Relaxed surfaces of Cd5Se4S (P3m1)

Miller indices refer to the conventional cell with roughly a = 4.3 Å, c = 35.5 Å. A slab's termination, or an adsorbate's site, needn't be the most stable one. Unless it was free, the lattice is the bulk crystal's, which may come from another functional.

A (11-20) slab (50 Cd, 10 S and 40 Se atoms), relaxed in r2SCAN+rVV10:
100
Lattice="7.3541 0 0 0 34.6828 0 0 0 22.8718" pbc="T T F"
Se 7.146 4.13 6.916
Se 7.151 10.942 6.883
Se 2.646 14.442 6.88
Se 7.157 17.953 6.874
Se 2.657 21.451 6.873
Se 7.164 24.959 6.872
Se 2.655 28.48 6.878
Se 7.159 31.987 6.905
S 2.551 0.719 7.174
S 2.544 7.525 7.174
Cd 2.005 3.063 7.625
Cd 1.999 9.868 7.614
Cd 0.439 13.327 7.565
Cd 2.004 16.828 7.558
Cd 0.452 20.334 7.556
Cd 2.011 23.834 7.555
Cd 0.459 27.341 7.552
Cd 2.013 30.865 7.568
Cd 0.392 6.479 7.741
Cd 0.411 34.332 7.73
Cd 6.147 3.324 9.205
Cd 6.14 10.188 9.185
Cd 3.685 13.736 9.182
Se 6.203 14.557 9.243
Cd 6.131 17.229 9.176
Se 3.609 18.047 9.235
Cd 3.685 20.72 9.173
Se 6.203 21.551 9.235
Cd 6.132 24.224 9.168
Se 3.613 25.049 9.235
Cd 3.682 27.723 9.168
Se 6.204 28.536 9.241
Cd 6.139 31.201 9.189
Cd 3.71 0.038 9.297
S 6.167 0.768 9.337
Se 3.659 4.22 9.279
Cd 3.71 6.891 9.307
S 6.164 7.626 9.338
Se 3.639 11.065 9.255
Se 3.631 32.046 9.256
Cd 0.037 0.022 11.436
S 2.488 0.767 11.436
Cd 2.463 3.317 11.436
Se 7.319 4.205 11.436
Cd 0.036 6.876 11.436
S 2.484 7.635 11.436
Cd 2.458 10.189 11.436
Se 7.297 11.031 11.436
Cd 0.017 13.688 11.436
Se 2.526 14.547 11.436
Cd 2.436 17.204 11.436
Se 7.277 18.049 11.436
Cd 0.021 20.706 11.436
Se 2.539 21.537 11.436
Cd 2.448 24.195 11.436
Se 7.282 25.022 11.436
Cd 0.021 27.676 11.436
Se 2.533 28.518 11.436
Cd 2.451 31.172 11.436
Se 7.301 32.041 11.436
S 6.167 0.768 13.534
S 6.164 7.626 13.534
Cd 3.71 0.038 13.575
Se 3.659 4.22 13.593
Cd 3.71 6.891 13.564
Se 3.639 11.065 13.617
Se 6.203 14.557 13.629
Se 3.609 18.047 13.637
Se 6.203 21.551 13.637
Se 3.613 25.049 13.637
Se 6.204 28.536 13.631
Se 3.631 32.046 13.616
Cd 6.147 3.324 13.667
Cd 6.14 10.188 13.687
Cd 3.685 13.736 13.69
Cd 6.131 17.229 13.696
Cd 3.685 20.72 13.699
Cd 6.132 24.224 13.703
Cd 3.682 27.723 13.703
Cd 6.139 31.201 13.683
Cd 0.392 6.479 15.131
Cd 0.411 34.332 15.142
Cd 2.005 3.063 15.246
Cd 1.999 9.868 15.258
Cd 0.439 13.327 15.307
Cd 2.004 16.828 15.314
Cd 0.452 20.334 15.316
Cd 2.011 23.834 15.317
Cd 0.459 27.341 15.319
Cd 2.013 30.865 15.304
S 2.551 0.719 15.697
S 2.544 7.525 15.698
Se 7.146 4.13 15.955
Se 7.151 10.942 15.989
Se 2.646 14.442 15.991
Se 7.157 17.953 15.998
Se 2.657 21.451 15.999
Se 7.164 24.959 16
Se 2.655 28.48 15.994
Se 7.159 31.987 15.967

A (10-10) slab (30 Cd, 6 S and 24 Se atoms), relaxed in r2SCAN+rVV10 with the first 20 atoms held:
60
Lattice="4.2459 0 0 0 34.6828 0 0 0 22.9598" pbc="T T F"
Cd 2.123 -0.001 10.867
Se 2.123 4.145 10.867
Cd 2.123 6.774 10.867
Se 2.123 10.917 10.867
Cd 2.123 13.538 10.867
Se 2.123 17.96 10.867
Cd 2.123 20.581 10.867
Se 2.123 25.006 10.867
Cd 2.123 27.627 10.867
Se 2.123 32.053 10.867
S 0 0.723 12.093
Cd 0 3.242 12.093
S 0 7.496 12.093
Cd 0 10.014 12.093
Se 0 14.438 12.093
Cd 0 17.059 12.093
Se 0 21.483 12.093
Cd 0 24.104 12.093
Se 0 28.529 12.093
Cd 0 31.151 12.093
Se 0 3.985 6.902
Se 0 10.707 6.885
Se 0 17.748 6.897
Se 0 24.799 6.899
Se 0 31.893 6.915
Cd 0 13.09 7.7
Cd 0 20.133 7.705
Cd 0 27.184 7.707
Cd 0 6.34 7.803
Cd 0 34.25 7.81
Cd 2.123 3.348 8.303
Cd 2.123 10.117 8.304
Cd 2.123 17.15 8.31
Cd 2.123 24.196 8.31
Cd 2.123 31.246 8.308
S 2.123 0.756 8.445
S 2.123 7.523 8.446
Se 2.123 14.431 8.368
Se 2.123 21.478 8.367
Se 2.123 28.53 8.366
Se 0 4.119 14.6
Cd 0 6.806 14.582
Se 0 10.996 14.568
Se 0 17.971 14.584
Se 0 24.973 14.594
Cd 0 27.686 14.641
Se 0 31.937 14.618
Cd 0 34.629 14.561
Cd 0 13.701 14.666
Cd 0 20.684 14.653
Cd 2.123 2.797 15.235
Cd 2.123 9.681 15.23
Cd 2.123 16.65 15.275
Cd 2.123 23.64 15.265
Cd 2.123 30.607 15.279
S 2.123 0.466 15.809
S 2.123 7.351 15.818
Se 2.123 14.27 16.091
Se 2.123 21.258 16.076
Se 2.123 28.225 16.08

A (10-11) slab (30 Cd, 6 S and 24 Se atoms), relaxed in r2SCAN+rVV10 with the first 24 atoms held:
60
Lattice="4.2459 0 0 2.1229 34.8771 0 0 0 26.1963" pbc="T T F"
Cd 2.123 23.841 10.95
Se 2.123 3.735 11.284
Se 2.123 28.241 11.417
Cd 2.123 6.348 11.561
Cd 2.123 30.848 11.693
Se 2.123 10.469 11.998
S 4.246 0.202 12.142
Cd 2.123 13.075 12.274
Cd 4.246 2.707 12.407
Se 2.123 17.472 12.74
S 4.246 6.938 12.856
Cd 2.123 20.079 13.017
Cd 4.246 9.441 13.121
Se 2.123 24.479 13.483
Se 4.246 13.841 13.588
Cd 2.123 27.086 13.759
Cd 4.246 16.447 13.864
Se 2.123 31.487 14.226
Se 4.246 20.846 14.33
Cd 2.123 34.101 14.503
Cd 4.246 23.453 14.607
Se 4.246 3.347 14.94
Se 4.246 27.853 15.073
Cd 4.246 5.961 15.217
Se 4.246 3.685 7.448
Se 4.246 10.575 8.048
Cd 4.246 5.974 8.543
S 2.123 0.186 8.606
Cd 2.123 2.838 8.723
Se 4.246 17.605 8.769
Cd 2.123 33.731 8.945
Cd 4.246 12.864 9.103
S 2.123 7.198 9.175
Cd 2.123 9.815 9.379
Se 4.246 24.643 9.598
Cd 4.246 19.89 9.821
Se 2.123 14.165 9.858
Cd 2.123 16.876 10.125
Se 4.246 31.79 10.194
Se 2.123 21.17 10.594
Cd 4.246 26.93 10.625
Cd 4.246 34.236 11.191
Cd 2.123 2.008 15.521
Cd 4.246 30.504 15.506
Se 4.246 10.153 15.686
S 4.246 34.518 15.794
Cd 4.246 12.838 16.074
Cd 2.123 8.77 16.198
Se 4.246 17.11 16.433
S 2.123 6.386 16.507
Cd 4.246 19.81 16.812
Cd 2.123 15.724 16.985
Se 4.246 24.102 17.169
Se 2.123 13.266 17.543
Cd 4.246 26.832 17.566
Cd 2.123 22.713 17.708
Se 4.246 31.197 17.992
Se 2.123 20.248 18.269
Cd 2.123 29.748 18.401
Se 2.123 27.258 18.995

A (11-21) slab (50 Cd, 10 S and 40 Se atoms), relaxed in r2SCAN+rVV10 with the first 38 atoms held:
100
Lattice="7.3541 0 0 3.6771 34.7477 0 0 0 24.8147" pbc="T T F"
Se 7.354 10.637 10.407
Cd 7.354 13.253 10.567
Se 2.451 14.152 10.622
Cd 2.451 16.768 10.782
Se 7.354 17.667 10.837
Cd 7.354 20.284 10.997
Se 2.451 21.183 11.053
Cd 9.805 23.8 11.213
Se 7.354 24.699 11.268
Cd 7.354 27.316 11.428
Se 9.805 28.216 11.483
Cd 9.805 30.833 11.643
Se 7.354 31.734 11.698
S 6.128 0.333 11.903
Cd 7.354 34.358 11.859
Cd 6.128 2.847 12.057
Se 3.677 3.749 12.112
Cd 3.677 6.372 12.273
S 6.128 7.093 12.317
Cd 6.128 9.606 12.471
Se 3.677 10.508 12.526
Cd 3.677 13.124 12.686
Se 6.128 14.022 12.741
Cd 6.128 16.638 12.901
Se 3.677 17.537 12.956
Cd 3.677 20.154 13.116
Se 6.128 21.053 13.172
Cd 6.128 23.67 13.332
Se 3.677 24.57 13.387
Cd 3.677 27.187 13.547
Se 6.128 28.087 13.602
Cd 6.128 30.704 13.762
Se 3.677 31.604 13.817
S 2.451 0.203 14.022
Cd 3.677 34.228 13.978
Cd 2.451 2.717 14.176
Se 7.354 3.619 14.231
Cd 7.354 6.242 14.392
Se 10.055 28.372 6.942
Se 7.281 31.785 7.198
S 6.206 0.514 7.604
Se 3.475 3.952 7.563
Cd 7.776 28.124 7.818
Cd 9.618 30.826 7.751
S 6.225 7.316 8.047
Se 3.494 10.742 8
Cd 7.755 34.152 8.136
Cd 5.686 2.846 8.198
Se 6.328 14.187 8.313
Cd 4.067 6.254 8.537
Se 3.502 17.687 8.534
Cd 5.704 9.639 8.651
Se 6.288 21.236 8.765
Cd 4.087 13.091 8.874
Se 3.428 24.61 8.867
Cd 5.721 16.548 9.116
Cd 4.089 20.05 9.338
Cd 3.494 27.138 9.264
Se 5.921 28.34 9.42
Cd 6.173 31.034 9.462
Cd 5.665 23.579 9.598
Se 3.703 31.907 9.567
Cd 3.688 34.589 9.723
S 2.491 0.464 9.777
Cd 2.502 3.043 9.821
Se 7.339 3.855 9.941
Cd 7.367 6.532 10.141
S 2.472 7.243 10.213
Cd 2.509 9.811 10.24
S 2.444 7.025 14.389
Cd 2.459 9.574 14.722
Se 7.317 10.443 14.674
Cd 7.334 13.112 14.945
Se 2.494 13.935 14.901
Se 7.314 17.455 15.116
Cd 2.472 16.618 15.163
Se 2.535 20.958 15.346
Cd 7.725 26.781 15.269
Cd 7.369 20.16 15.372
Cd 9.362 30.26 15.382
Cd 7.762 33.738 15.544
Se 7.351 24.266 15.577
Cd 5.667 2.399 15.822
Cd 2.598 23.653 15.752
Cd 4.031 5.802 15.921
Se 9.977 27.847 15.88
S 6.219 0.036 16.143
Se 7.148 31.337 16.107
Cd 5.686 9.168 16.257
Se 3.433 3.393 16.538
S 6.192 6.787 16.549
Cd 4.086 12.641 16.52
Cd 5.725 16.146 16.729
Cd 4.124 19.636 16.946
Se 3.483 10.195 17.051
Se 6.299 13.695 17.271
Cd 5.547 23.11 17.34
Se 3.513 17.193 17.489
Se 6.334 20.696 17.705
Se 3.691 24.672 17.788

A (10-10) slab (50 Cd, 10 S and 40 Se atoms), relaxed in r2SCAN+rVV10 with the first 40 atoms held:
100
Lattice="4.2459 0 0 0 34.6828 0 0 0 30.3139" pbc="T T F"
S 0 0.723 12.093
Cd 0 3.242 12.093
S 0 7.496 12.093
Cd 0 10.014 12.093
Se 0 14.438 12.093
Cd 0 17.059 12.093
Se 0 21.483 12.093
Cd 0 24.104 12.093
Se 0 28.529 12.093
Cd 0 31.151 12.093
Cd 0 -0.001 14.544
Se 0 4.145 14.544
Cd 0 6.774 14.544
Se 0 10.917 14.544
Cd 0 13.538 14.544
Se 0 17.96 14.544
Cd 0 20.581 14.544
Se 0 25.006 14.544
Cd 0 27.627 14.544
Se 0 32.053 14.544
S 2.123 0.723 15.77
Cd 2.123 3.242 15.77
S 2.123 7.496 15.77
Cd 2.123 10.014 15.77
Se 2.123 14.438 15.77
Cd 2.123 17.059 15.77
Se 2.123 21.483 15.77
Cd 2.123 24.104 15.77
Se 2.123 28.529 15.77
Cd 2.123 31.151 15.77
Cd 2.123 -0.001 18.221
Se 2.123 4.145 18.221
Cd 2.123 6.774 18.221
Se 2.123 10.917 18.221
Cd 2.123 13.538 18.221
Se 2.123 17.96 18.221
Cd 2.123 20.581 18.221
Se 2.123 25.006 18.221
Cd 2.123 27.627 18.221
Se 2.123 32.053 18.221
Se 0 3.939 6.833
Se 0 10.631 6.819
Se 0 17.706 6.804
Se 0 24.76 6.802
Se 0 31.88 6.818
Cd 0 12.999 7.68
Cd 0 20.07 7.675
Cd 0 27.126 7.668
Cd 0 6.254 7.845
Cd 0 34.19 7.838
Cd 2.123 3.248 8.203
Cd 2.123 10.007 8.224
Cd 2.123 17.073 8.202
Cd 2.123 24.134 8.204
Cd 2.123 31.185 8.183
Se 2.123 14.36 8.332
Se 2.123 21.422 8.34
Se 2.123 28.477 8.336
S 2.123 0.68 8.51
S 2.123 7.433 8.51
Se 2.123 4.068 10.769
Se 2.123 10.871 10.771
Cd 2.123 13.511 10.847
Se 2.123 17.904 10.756
Cd 2.123 20.548 10.848
Se 2.123 24.956 10.757
Cd 2.123 27.601 10.848
Se 2.123 31.971 10.755
Cd 2.123 6.696 10.959
Cd 2.123 34.603 10.958
S 0 0.697 19.445
S 0 7.508 19.435
Cd 0 31.082 19.428
Cd 0 3.229 19.457
Cd 0 10.041 19.483
Cd 0 17.041 19.462
Cd 0 24.069 19.454
Se 0 14.403 19.551
Se 0 21.429 19.557
Se 0 28.445 19.565
Cd 0 6.787 21.915
Cd 0 34.578 21.911
Se 0 4.097 21.961
Se 0 10.981 21.965
Se 0 17.937 21.962
Se 0 24.927 21.967
Se 0 31.891 21.954
Cd 0 13.687 22.126
Cd 0 20.644 22.119
Cd 0 27.629 22.123
Cd 2.123 2.764 22.578
Cd 2.123 9.653 22.607
Cd 2.123 30.571 22.641
Cd 2.123 16.624 22.674
Cd 2.123 23.599 22.657
S 2.123 0.434 23.152
S 2.123 7.316 23.159
Se 2.123 14.261 23.548
Se 2.123 21.237 23.534
Se 2.123 28.219 23.54

A (11-20) slab (80 Cd, 16 S and 64 Se atoms), relaxed in r2SCAN+rVV10 with the first 40 atoms held:
160
Lattice="7.3541 0 0 0 34.6828 0 0 0 29.2406" pbc="T T F"
Cd 3.677 -0.001 13.559
S 6.128 0.723 13.559
Cd 6.128 3.242 13.559
Se 3.677 4.145 13.559
Cd 3.677 6.774 13.559
S 6.128 7.496 13.559
Cd 6.128 10.014 13.559
Se 3.677 10.917 13.559
Cd 3.677 13.538 13.559
Se 6.128 14.438 13.559
Cd 6.128 17.059 13.559
Se 3.677 17.96 13.559
Cd 3.677 20.581 13.559
Se 6.128 21.483 13.559
Cd 6.128 24.104 13.559
Se 3.677 25.006 13.559
Cd 3.677 27.627 13.559
Se 6.128 28.529 13.559
Cd 6.128 31.151 13.559
Se 3.677 32.053 13.559
Cd 0 -0.001 15.682
S 2.451 0.723 15.682
Cd 2.451 3.242 15.682
Se 0 4.145 15.682
Cd 0 6.774 15.682
S 2.451 7.496 15.682
Cd 2.451 10.014 15.682
Se 0 10.917 15.682
Cd 0 13.538 15.682
Se 2.451 14.438 15.682
Cd 2.451 17.059 15.682
Se 0 17.96 15.682
Cd 0 20.581 15.682
Se 2.451 21.483 15.682
Cd 2.451 24.104 15.682
Se 0 25.006 15.682
Cd 0 27.627 15.682
Se 2.451 28.529 15.682
Cd 2.451 31.151 15.682
Se 0 32.053 15.682
Se 7.137 10.827 6.818
Se 2.614 14.329 6.816
Se 7.166 17.85 6.807
Se 2.631 21.353 6.807
Se 7.175 24.866 6.805
Se 2.622 28.403 6.814
Se 7.155 31.911 6.849
Se 7.123 4.034 6.865
S 2.514 0.626 7.182
S 2.503 7.404 7.187
Cd 0.407 13.217 7.513
Cd 2.009 16.724 7.507
Cd 0.427 20.238 7.506
Cd 2.02 23.742 7.506
Cd 0.434 27.254 7.506
Cd 2.004 30.788 7.536
Cd 1.975 2.976 7.61
Cd 1.978 9.759 7.582
Cd 0.37 34.241 7.744
Cd 0.342 6.368 7.755
Cd 6.112 3.208 9.138
Cd 6.117 10.067 9.112
Cd 3.666 13.617 9.109
Cd 6.127 17.116 9.1
Cd 3.671 20.612 9.097
Cd 6.129 24.125 9.093
Cd 3.664 27.633 9.093
Cd 6.118 31.109 9.119
Se 3.62 10.947 9.227
Se 6.181 14.441 9.204
Se 3.609 17.937 9.195
Se 6.185 21.449 9.196
Se 3.614 24.958 9.193
Se 6.182 28.445 9.203
Se 3.619 31.96 9.234
Se 3.633 4.115 9.27
Cd 3.689 6.781 9.311
Cd 3.685 34.632 9.296
S 6.14 0.668 9.372
S 6.138 7.517 9.373
Se 7.295 17.942 11.349
Se 2.506 21.45 11.346
Se 7.3 24.953 11.343
Se 2.496 28.455 11.345
Se 7.313 31.971 11.344
S 2.458 0.693 11.441
Cd 2.432 3.231 11.44
Se 7.304 4.107 11.351
Cd 2.427 10.065 11.411
Se 7.288 10.919 11.352
Cd 0.007 13.568 11.404
Se 2.501 14.431 11.359
Cd 2.437 17.083 11.408
Cd 0.007 20.595 11.408
Cd 2.448 24.104 11.411
Cd 7.351 27.603 11.421
Cd 2.45 31.1 11.439
Cd 0.023 6.755 11.48
S 2.46 7.521 11.452
Cd 0.018 34.619 11.493
Cd 3.695 34.619 17.747
S 6.135 0.693 17.799
Cd 6.11 3.231 17.801
Cd 3.701 6.755 17.761
S 6.137 7.521 17.788
Cd 6.104 10.065 17.829
Cd 3.684 13.568 17.836
Cd 6.114 17.083 17.832
Cd 3.684 20.595 17.833
Cd 6.125 24.104 17.83
Cd 3.674 27.603 17.82
Cd 6.127 31.1 17.802
Se 3.627 4.107 17.89
Se 3.611 10.919 17.888
Se 6.178 14.431 17.882
Se 3.618 17.942 17.892
Se 6.183 21.45 17.895
Se 3.623 24.953 17.898
Se 6.173 28.455 17.896
Se 3.636 31.971 17.896
S 2.463 0.668 19.869
Cd 0.011 6.781 19.93
S 2.461 7.517 19.868
Cd 0.008 34.632 19.944
Se 7.31 4.115 19.971
Se 7.297 10.947 20.014
Se 2.504 14.441 20.036
Se 7.286 17.937 20.046
Se 2.508 21.449 20.044
Se 7.291 24.958 20.047
Se 2.505 28.445 20.038
Se 7.296 31.96 20.006
Cd 2.434 3.208 20.102
Cd 2.44 10.067 20.128
Cd 7.343 13.617 20.132
Cd 2.45 17.116 20.141
Cd 7.348 20.612 20.143
Cd 2.452 24.125 20.147
Cd 7.341 27.633 20.148
Cd 2.441 31.109 20.122
Cd 4.019 6.368 21.486
Cd 4.047 34.241 21.496
Cd 5.652 2.976 21.631
Cd 5.655 9.759 21.659
Cd 4.084 13.217 21.728
Cd 5.687 16.724 21.734
Cd 4.104 20.238 21.734
Cd 5.697 23.742 21.734
Cd 4.111 27.254 21.735
Cd 5.681 30.788 21.705
S 6.191 0.626 22.059
S 6.18 7.404 22.054
Se 3.446 4.034 22.376
Se 3.459 10.827 22.423
Se 6.291 14.329 22.425
Se 3.488 17.85 22.434
Se 6.308 21.353 22.434
Se 3.498 24.866 22.436
Se 6.299 28.403 22.427
Se 3.478 31.911 22.391
